Relaxed structures: Pb(111) on GeO2(0001) (quartz structure)

The metal film is strained to fit the substrate, and the learned potential PET-MAD placed it. DFT then relaxed the substrate's upper half and the film's two nearest planes, with the rest of the film rigid.

The substrate's slab alone (63 Ge and 126 O atoms), relaxed in r2SCAN+rVV10:
189
Lattice="2.4619 -12.7923 0 12.3094 -4.2641 0 0 0 37.188" pbc="T T F"
O 12.736 -16.267 5.5
O 5.35 -12.003 5.5
O 10.274 -12.003 5.5
O 2.889 -7.739 5.5
O 7.812 -7.739 5.5
O 12.736 -7.739 5.5
O 5.35 -3.475 5.5
O 10.344 -14.812 5.597
O 2.959 -10.548 5.597
O 7.883 -10.548 5.597
O 12.806 -10.548 5.597
O 5.421 -6.284 5.597
O 10.344 -6.284 5.597
O 2.959 -2.02 5.597
O 7.855 -13.357 5.665
O 12.779 -13.357 5.665
O 5.393 -9.093 5.665
O 10.317 -9.093 5.665
O 2.931 -4.829 5.665
O 7.855 -4.829 5.665
O 0.469 -0.565 5.665
Ge 6.2 -13.364 6.151
Ge 11.124 -13.364 6.151
Ge 3.769 -11.94 6.218
Ge 8.692 -11.94 6.218
Ge 13.616 -11.94 6.218
Ge 3.739 -9.1 6.151
Ge 8.662 -9.1 6.151
Ge 6.231 -7.676 6.218
Ge 11.154 -7.676 6.218
Ge 1.277 -4.836 6.151
Ge 6.2 -4.836 6.151
Ge 11.124 -4.836 6.151
Ge 3.769 -3.411 6.218
Ge 8.692 -3.411 6.218
O 6.183 -13.335 7.902
O 11.107 -13.335 7.902
O 3.721 -9.071 7.902
O 8.645 -9.071 7.902
O 1.259 -4.806 7.902
O 6.183 -4.806 7.902
O 11.107 -4.806 7.902
O 3.828 -11.855 7.98
O 8.752 -11.855 7.98
O 13.676 -11.855 7.98
O 6.29 -7.591 7.98
O 11.214 -7.591 7.98
O 3.828 -3.327 7.98
O 8.752 -3.327 7.98
Ge 4.819 -12.954 8.916
Ge 9.743 -12.954 8.916
Ge 2.357 -8.69 8.916
Ge 7.281 -8.69 8.916
Ge 12.205 -8.69 8.916
Ge 4.819 -4.426 8.916
Ge 9.743 -4.426 8.916
O 8.697 -14.286 9.336
O 13.621 -14.286 9.336
O 6.236 -10.022 9.336
O 11.159 -10.022 9.336
O 3.774 -5.758 9.336
O 8.697 -5.758 9.336
O 1.312 -1.494 9.336
O 5.512 -12.447 10.434
O 10.436 -12.447 10.434
O 3.05 -8.183 10.434
O 7.974 -8.183 10.434
O 12.898 -8.183 10.434
O 5.512 -3.919 10.434
O 10.436 -3.919 10.434
Ge 13.665 -15.199 10.822
Ge 6.279 -10.935 10.822
Ge 11.203 -10.935 10.822
Ge 3.818 -6.671 10.822
Ge 8.741 -6.671 10.822
Ge 1.356 -2.407 10.822
Ge 6.279 -2.407 10.822
O 10.402 -15.415 11.302
O 3.016 -11.151 11.302
O 7.94 -11.151 11.302
O 12.864 -11.151 11.302
O 5.478 -6.887 11.302
O 10.402 -6.887 11.302
O 3.016 -2.623 11.302
O 7.94 -14.464 12.193
O 12.864 -14.464 12.193
O 5.478 -10.2 12.193
O 10.402 -10.2 12.193
O 3.016 -5.936 12.193
O 7.94 -5.936 12.193
O 0.554 -1.672 12.193
Ge 11.209 -14.698 12.684
Ge 3.823 -10.434 12.684
Ge 8.747 -10.434 12.684
Ge 1.361 -6.17 12.684
Ge 6.285 -6.17 12.684
Ge 11.209 -6.17 12.684
Ge 3.823 -1.906 12.684
O 5.733 -13.135 13.228
O 10.657 -13.135 13.228
O 3.271 -8.871 13.228
O 8.195 -8.871 13.228
O 13.119 -8.871 13.228
O 5.733 -4.607 13.228
O 10.657 -4.607 13.228
O 3.615 -11.505 14.056
O 8.539 -11.505 14.056
O 13.463 -11.505 14.056
O 6.077 -7.241 14.056
O 11.001 -7.241 14.056
O 3.615 -2.977 14.056
O 8.539 -2.977 14.056
Ge 4.642 -12.815 14.561
Ge 9.566 -12.815 14.561
Ge 2.18 -8.551 14.561
Ge 7.104 -8.551 14.561
Ge 12.028 -8.551 14.562
Ge 4.642 -4.287 14.562
Ge 9.566 -4.287 14.561
O 8.647 -14.245 14.946
O 13.571 -14.245 14.946
O 6.185 -9.981 14.946
O 11.109 -9.981 14.946
O 3.723 -5.717 14.946
O 8.647 -5.717 14.946
O 1.261 -1.453 14.946
O 5.425 -12.386 16.06
O 10.348 -12.386 16.06
O 2.963 -8.122 16.06
O 7.886 -8.122 16.06
O 12.81 -8.122 16.06
O 5.425 -3.858 16.06
O 10.348 -3.858 16.06
Ge 13.459 -15.083 16.47
Ge 6.073 -10.818 16.47
Ge 10.997 -10.818 16.47
Ge 3.612 -6.554 16.47
Ge 8.535 -6.554 16.47
Ge 1.15 -2.29 16.47
Ge 6.073 -2.29 16.47
O 2.593 -11.132 17.41
O 7.516 -11.132 17.41
O 12.44 -11.132 17.41
O 5.054 -6.868 17.41
O 9.978 -6.868 17.41
O 2.593 -2.604 17.41
O 7.516 -2.604 17.41
O 7.524 -14.09 17.482
O 12.448 -14.09 17.482
O 5.062 -9.825 17.482
O 9.986 -9.825 17.482
O 2.601 -5.561 17.482
O 7.524 -5.561 17.482
O 12.448 -5.561 17.482
Ge 7.484 -14.101 19.231
Ge 12.407 -14.101 19.231
Ge 2.547 -11.231 19.169
Ge 7.47 -11.231 19.169
Ge 12.394 -11.231 19.169
Ge 5.022 -9.837 19.231
Ge 9.945 -9.837 19.231
Ge 5.008 -6.967 19.169
Ge 9.932 -6.967 19.169
Ge 2.56 -5.573 19.231
Ge 7.484 -5.573 19.231
Ge 12.407 -5.573 19.231
Ge 2.547 -2.703 19.169
Ge 7.47 -2.703 19.169
O 6.662 -12.666 19.721
O 11.586 -12.666 19.721
O 4.2 -8.402 19.721
O 9.124 -8.402 19.721
O 1.738 -4.138 19.721
O 6.662 -4.138 19.721
O 11.586 -4.138 19.721
O 11.544 -15.5 19.785
O 4.158 -11.236 19.785
O 9.082 -11.236 19.785
O 1.696 -6.972 19.785
O 6.62 -6.972 19.785
O 11.544 -6.972 19.785
O 4.158 -2.708 19.785
O 9.084 -14.16 19.889
O 14.008 -14.16 19.889
O 6.622 -9.896 19.889
O 11.546 -9.896 19.889
O 4.16 -5.632 19.889
O 9.084 -5.632 19.889
O 1.698 -1.368 19.889

The strained film alone (52 Pb atoms), relaxed in r2SCAN+rVV10:
52
Lattice="2.4619 -12.7923 0 12.3094 -4.2641 0 0 0 37.188" pbc="T T F"
Pb 13.72 -15.347 22.408
Pb 10.122 -15.019 22.408
Pb 12.205 -12.067 22.408
Pb 8.607 -11.739 22.408
Pb 5.008 -11.411 22.408
Pb 10.69 -8.787 22.408
Pb 7.091 -8.459 22.408
Pb 3.493 -8.131 22.408
Pb 9.175 -5.507 22.408
Pb 5.577 -5.179 22.408
Pb 1.978 -4.851 22.408
Pb 4.061 -1.899 22.408
Pb 0.463 -1.571 22.408
Pb 13.859 -13.267 25.052
Pb 10.261 -12.939 25.052
Pb 6.663 -12.611 25.052
Pb 3.065 -12.283 25.052
Pb 12.344 -9.987 25.052
Pb 8.746 -9.659 25.052
Pb 5.148 -9.331 25.052
Pb 10.829 -6.707 25.052
Pb 7.231 -6.379 25.052
Pb 3.633 -6.051 25.052
Pb 9.314 -3.427 25.052
Pb 5.716 -3.099 25.052
Pb 2.118 -2.771 25.052
Pb 11.988 -14.151 27.894
Pb 8.39 -13.823 27.894
Pb 4.792 -13.495 27.894
Pb 10.473 -10.871 27.894
Pb 6.875 -10.543 27.894
Pb 3.277 -10.215 27.894
Pb 12.556 -7.919 27.894
Pb 8.958 -7.591 27.894
Pb 5.36 -7.263 27.894
Pb 1.762 -6.935 27.894
Pb 11.041 -4.639 27.894
Pb 7.443 -4.311 27.894
Pb 3.845 -3.983 27.894
Pb 13.693 -15.354 30.754
Pb 10.094 -15.026 30.754
Pb 12.178 -12.074 30.754
Pb 8.579 -11.746 30.754
Pb 4.981 -11.418 30.754
Pb 10.663 -8.794 30.754
Pb 7.064 -8.466 30.754
Pb 3.466 -8.138 30.754
Pb 9.148 -5.513 30.754
Pb 5.549 -5.186 30.754
Pb 1.951 -4.857 30.754
Pb 4.034 -1.905 30.754
Pb 0.436 -1.577 30.754
